Relaxed point defects in ScAl3Te6 (P-31c)

Each is one defect in a periodic cell, named by the atoms that it adds and removes. Nearby atoms may have rearranged, and its site needn't be the most stable one. Unless it was free, the lattice is the bulk crystal's, which may come from another functional.

One Te vacancy (Al18Sc6Te35, charge +2), loosely relaxed in r2SCAN+rVV10:
59
Lattice="11.5848 0 -6.6437 -5.7924 10.0327 -6.6437 5.7924 10.0327 6.6437" pbc="T T T"
Al 0.045 9.938 -8.377
Al 8.777 5.066 -8.348
Al 8.659 14.625 -7.99
Te 4.837 5.706 -6.75
Te 2.488 13.09 -6.774
Te 10.593 15.735 -6.766
Te 8.261 3.029 -6.728
Te -1.6 11.428 -6.67
Te 10.115 11.399 -6.706
Te 8.951 7.05 -6.619
Te 1.474 8.78 -6.546
Te 6.667 14.365 -6.468
Sc 11.356 6.737 -5.195
Al 3.045 4.985 -4.996
Al 8.497 4.957 -4.992
Sc -0.017 6.705 -4.981
Al 2.768 14.981 -4.981
Al -0.029 10.213 -4.906
Al 11.629 10.225 -4.924
Al 8.796 15.047 -4.922
Sc 5.75 16.808 -4.922
Te 10.644 4.497 -3.45
Te 2.514 7.097 -3.455
Te -0.959 4.383 -3.412
Te -1.528 8.686 -3.353
Te 10.112 8.662 -3.41
Te 4.845 14.443 -3.405
Te 8.271 17.117 -3.382
Te 4.209 18.817 -3.395
Te 7.307 1.438 -3.269
Te 12.512 15.701 -3.263
Te 3.309 3.064 -3.23
Te 6.749 5.759 -3.227
Te 1.598 11.324 -3.194
Te 13.148 11.414 -3.186
Te -2.477 12.912 -3.201
Te 9.06 13.086 -3.228
Te 0.95 15.657 -3.214
Sc 5.809 3.46 -1.717
Al 2.738 5.179 -1.723
Al 8.828 5.17 -1.661
Sc 11.555 13.4 -1.659
Al 0.048 9.837 -1.605
Al 11.603 9.908 -1.636
Sc 0.152 13.319 -1.644
Al 3.051 15.165 -1.646
Al 8.541 15.165 -1.645
Te 9.998 11.393 -0.132
Te 2.575 13.052 -0.082
Te 0.949 4.354 0.027
Te 4.792 5.668 -0.037
Te 9.073 7.063 0.131
Te 13.108 8.708 0.13
Te 6.752 14.429 0.111
Te 3.284 17.09 0.109
Te 1.573 8.646 0.209
Al 3.318 3.851 1.035
Al 11.548 10.256 1.634
Al 2.767 14.997 1.664

One Te vacancy (Al18Sc6Te35), relaxed in r2SCAN+rVV10:
59
Lattice="11.5848 0 -6.6437 -5.7924 10.0327 -6.6437 5.7924 10.0327 6.6437" pbc="T T T"
Al 8.474 15.186 -8.709
Al 8.812 5.085 -8.322
Al 0.009 9.881 -8.291
Te 10.503 15.777 -6.999
Te 8.25 3.029 -6.732
Te 4.818 5.658 -6.739
Te -1.518 11.348 -6.691
Te 10.097 11.328 -6.705
Te 2.497 13.054 -6.73
Te 6.749 14.544 -6.743
Te 9.067 7.005 -6.538
Te 1.555 8.67 -6.548
Sc 11.516 6.64 -5.052
Al 8.811 15.036 -5.133
Al 3.039 4.918 -4.958
Sc 0.02 6.667 -4.987
Al 2.795 14.981 -4.996
Sc 5.801 16.753 -5.025
Al 8.483 4.929 -4.948
Al 0.04 10.165 -4.944
Al 11.634 10.172 -4.946
Te 4.877 14.417 -3.452
Te 8.307 17.058 -3.462
Te -0.968 4.343 -3.421
Te 10.583 4.369 -3.414
Te 2.5 6.992 -3.384
Te -1.462 8.635 -3.362
Te 10.181 8.606 -3.363
Te 4.274 18.735 -3.418
Te -2.462 12.839 -3.255
Te 9.109 13.107 -3.343
Te 0.987 15.678 -3.256
Te 7.281 1.414 -3.205
Te 3.286 3.019 -3.165
Te 6.709 5.69 -3.167
Te 1.576 11.332 -3.175
Te 13.15 11.414 -3.221
Te 12.543 15.732 -3.244
Sc -0.057 13.359 -1.708
Sc 11.564 13.4 -1.693
Al 3.055 15.121 -1.68
Al 8.554 15.133 -1.704
Sc 5.753 3.375 -1.559
Al 2.737 5.094 -1.583
Al 8.805 5.115 -1.637
Al 0.075 9.815 -1.591
Al 11.646 9.915 -1.629
Te 10.031 11.394 -0.132
Te 2.458 13.073 -0.101
Te 4.722 5.66 0.081
Te 9.08 7.051 0.096
Te 13.164 8.76 0.137
Te 6.78 14.384 0.08
Te 3.327 17.05 0.083
Te 0.936 4.325 0.161
Te 1.615 8.612 0.22
Al 11.57 10.243 1.667
Al 2.759 14.983 1.652
Al 2.889 4.963 1.915

One Te vacancy (Al18Sc6Te35, charge +1, atomic moments summing to 0.4 μB), relaxed in r2SCAN+rVV10:
59
Lattice="11.5848 0 -6.6437 -5.7924 10.0327 -6.6437 5.7924 10.0327 6.6437" pbc="T T T"
Al 0.054 9.911 -8.364
Al 8.47 15.374 -8.4
Al 8.8 5.053 -8.337
Te 10.589 15.783 -6.789
Te 8.271 3.004 -6.735
Te 4.846 5.681 -6.742
Te 10.075 11.359 -6.665
Te 2.471 13.077 -6.741
Te 9.058 7 -6.577
Te -1.614 11.4 -6.65
Te 6.751 14.489 -6.571
Te 1.476 8.774 -6.512
Sc 11.463 6.66 -5.113
Al 8.531 4.913 -4.975
Al 3.044 4.959 -4.995
Sc -0.021 6.689 -4.978
Al 2.757 14.99 -4.968
Al 8.818 15.05 -5.005
Sc 5.782 16.749 -4.963
Al -0.049 10.207 -4.874
Al 11.632 10.181 -4.939
Te -0.965 4.361 -3.429
Te 10.641 4.414 -3.415
Te 2.507 7.05 -3.433
Te 10.177 8.6 -3.378
Te 4.831 14.427 -3.405
Te 8.278 17.098 -3.386
Te 4.237 18.795 -3.399
Te -1.526 8.658 -3.327
Te 9.089 13.096 -3.265
Te 7.32 1.418 -3.25
Te 3.314 3.03 -3.236
Te 6.762 5.719 -3.228
Te 1.512 11.384 -3.158
Te 13.157 11.407 -3.218
Te 0.94 15.693 -3.222
Te 12.531 15.719 -3.238
Te -2.577 13.075 -3.078
Sc 5.806 3.431 -1.701
Al 2.73 5.123 -1.703
Sc 11.566 13.391 -1.681
Al 3.02 15.151 -1.657
Al 8.557 15.152 -1.666
Al 8.833 5.139 -1.641
Al 0.026 9.847 -1.571
Al 11.654 9.897 -1.637
Sc -0.016 13.399 -1.598
Te 10.031 11.376 -0.143
Te 2.493 13.069 -0.082
Te 0.958 4.284 0.044
Te 4.781 5.616 -0.03
Te 9.069 7.056 0.124
Te 13.151 8.717 0.137
Te 6.762 14.421 0.093
Te 3.299 17.08 0.1
Te 1.587 8.611 0.197
Al 3.328 3.793 1.108
Al 11.572 10.236 1.639
Al 2.751 14.999 1.657

One Te vacancy (Al18Sc6Te35, charge +2), relaxed in HSE06:
59
Lattice="11.5848 0 -6.6437 -5.7924 10.0327 -6.6437 5.7924 10.0327 6.6437" pbc="T T T"
Al 0.043 9.931 -8.374
Al 8.786 5.07 -8.348
Al 8.641 14.642 -8.003
Te 4.831 5.711 -6.763
Te 2.498 13.099 -6.789
Te 10.579 15.732 -6.782
Te 8.263 3.035 -6.736
Te -1.594 11.428 -6.659
Te 10.118 11.382 -6.719
Te 8.948 7.041 -6.614
Te 1.468 8.796 -6.53
Te 6.677 14.364 -6.449
Sc 11.358 6.735 -5.201
Al 3.055 4.981 -4.997
Al 8.491 4.955 -4.994
Sc -0.019 6.706 -4.981
Al 2.756 14.979 -4.982
Al -0.029 10.223 -4.896
Al 11.631 10.232 -4.925
Al 8.805 15.042 -4.922
Sc 5.747 16.809 -4.919
Te 10.634 4.496 -3.463
Te 2.519 7.091 -3.468
Te -0.968 4.384 -3.426
Te -1.521 8.688 -3.357
Te 10.121 8.668 -3.418
Te 4.832 14.44 -3.421
Te 8.273 17.11 -3.394
Te 4.211 18.833 -3.407
Te 7.307 1.427 -3.259
Te 3.304 3.071 -3.219
Te 6.768 5.76 -3.213
Te 1.596 11.316 -3.177
Te 13.147 11.403 -3.173
Te -2.484 12.907 -3.197
Te 9.057 13.095 -3.221
Te 0.959 15.663 -3.199
Te 12.52 15.704 -3.247
Sc 5.811 3.455 -1.717
Al 2.724 5.18 -1.727
Al 8.842 5.178 -1.659
Sc 11.556 13.4 -1.66
Al 0.049 9.826 -1.603
Al 11.608 9.894 -1.635
Sc 0.149 13.316 -1.64
Al 3.059 15.17 -1.645
Al 8.534 15.17 -1.646
Te 4.779 5.661 -0.059
Te 10.005 11.381 -0.147
Te 2.58 13.066 -0.09
Te 0.956 4.344 0.033
Te 9.065 7.06 0.143
Te 13.104 8.717 0.149
Te 6.761 14.432 0.123
Te 3.275 17.083 0.121
Te 1.575 8.659 0.211
Al 3.322 3.844 1.032
Al 11.549 10.267 1.634
Al 2.757 14.994 1.667

One Te vacancy (Al18Sc6Te35, charge +1, atomic moments summing to 0.4 μB), relaxed in HSE06:
59
Lattice="11.5848 0 -6.6437 -5.7924 10.0327 -6.6437 5.7924 10.0327 6.6437" pbc="T T T"
Al 0.048 9.9 -8.364
Al 8.457 15.369 -8.384
Al 8.81 5.057 -8.338
Te 4.832 5.678 -6.758
Te 2.477 13.084 -6.76
Te 10.593 15.782 -6.803
Te 8.271 3.015 -6.744
Te 10.083 11.343 -6.682
Te -1.6 11.397 -6.655
Te 9.056 6.992 -6.577
Te 1.465 8.793 -6.493
Te 6.743 14.487 -6.549
Sc 11.464 6.662 -5.116
Al 8.529 4.914 -4.977
Al 3.055 4.953 -4.993
Sc -0.022 6.69 -4.976
Al 2.745 14.984 -4.971
Al 8.828 15.045 -5.015
Sc 5.781 16.75 -4.96
Al -0.049 10.222 -4.865
Al 11.633 10.191 -4.936
Te -0.973 4.358 -3.444
Te 10.637 4.415 -3.425
Te 2.51 7.047 -3.446
Te 10.179 8.609 -3.385
Te 4.818 14.427 -3.425
Te 8.285 17.089 -3.41
Te 4.237 18.806 -3.415
Te -1.518 8.658 -3.336
Te 9.085 13.108 -3.262
Te 7.311 1.412 -3.237
Te 3.308 3.034 -3.222
Te 6.779 5.718 -3.215
Te 13.152 11.396 -3.196
Te 0.951 15.692 -3.206
Te 12.539 15.718 -3.219
Te 1.515 11.378 -3.141
Te -2.579 13.087 -3.079
Sc 5.805 3.429 -1.698
Al 2.719 5.128 -1.708
Sc 11.565 13.39 -1.681
Al 3.032 15.156 -1.656
Al 8.545 15.158 -1.672
Al 8.847 5.145 -1.64
Al 0.028 9.836 -1.575
Al 11.655 9.88 -1.631
Sc -0.02 13.4 -1.603
Te 10.039 11.367 -0.153
Te 2.487 13.081 -0.094
Te 4.763 5.617 -0.046
Te 0.973 4.288 0.058
Te 9.071 7.05 0.135
Te 6.773 14.427 0.109
Te 3.291 17.071 0.118
Te 1.583 8.627 0.201
Te 13.149 8.719 0.155
Al 3.338 3.786 1.104
Al 11.572 10.243 1.638
Al 2.739 14.992 1.66

One Te vacancy (Al18Sc6Te35), relaxed in HSE06:
59
Lattice="11.5848 0 -6.6437 -5.7924 10.0327 -6.6437 5.7924 10.0327 6.6437" pbc="T T T"
Al 8.467 15.173 -8.712
Al 8.822 5.094 -8.319
Al 0.007 9.874 -8.29
Te 10.495 15.779 -7.019
Te 4.806 5.655 -6.754
Te 8.243 3.042 -6.745
Te -1.511 11.342 -6.691
Te 10.105 11.31 -6.717
Te 2.501 13.061 -6.747
Te 6.753 14.55 -6.74
Te 9.059 6.999 -6.526
Te 1.547 8.683 -6.535
Al 8.817 15.036 -5.144
Al 3.05 4.911 -4.958
Sc 11.516 6.644 -5.047
Sc 0.024 6.668 -4.987
Al 2.785 14.977 -4.999
Sc 5.802 16.751 -5.026
Al 8.475 4.927 -4.948
Al 0.041 10.174 -4.938
Al 11.639 10.18 -4.945
Te 4.862 14.419 -3.462
Te 8.312 17.048 -3.478
Te -0.979 4.354 -3.432
Te 10.58 4.377 -3.425
Te 2.505 6.979 -3.394
Te -1.46 8.637 -3.372
Te 10.18 8.621 -3.37
Te 4.287 18.74 -3.435
Te 9.104 13.124 -3.342
Te 7.281 1.408 -3.193
Te 3.279 3.027 -3.151
Te 6.72 5.687 -3.153
Te 1.571 11.331 -3.16
Te 13.144 11.411 -3.205
Te -2.459 12.828 -3.248
Te 0.995 15.677 -3.245
Te 12.555 15.73 -3.228
Sc -0.057 13.359 -1.706
Sc 11.561 13.401 -1.697
Al 3.062 15.129 -1.68
Al 8.543 15.138 -1.707
Sc 5.751 3.373 -1.559
Al 2.726 5.097 -1.58
Al 8.816 5.122 -1.637
Al 0.076 9.803 -1.596
Al 11.651 9.901 -1.627
Te 10.041 11.384 -0.147
Te 2.459 13.081 -0.115
Te 4.707 5.658 0.074
Te 9.08 7.047 0.106
Te 6.791 14.384 0.095
Te 3.33 17.042 0.097
Te 0.944 4.332 0.184
Te 1.607 8.617 0.221
Te 13.16 8.766 0.157
Al 11.573 10.257 1.667
Al 2.749 14.979 1.651
Al 2.902 4.946 1.92
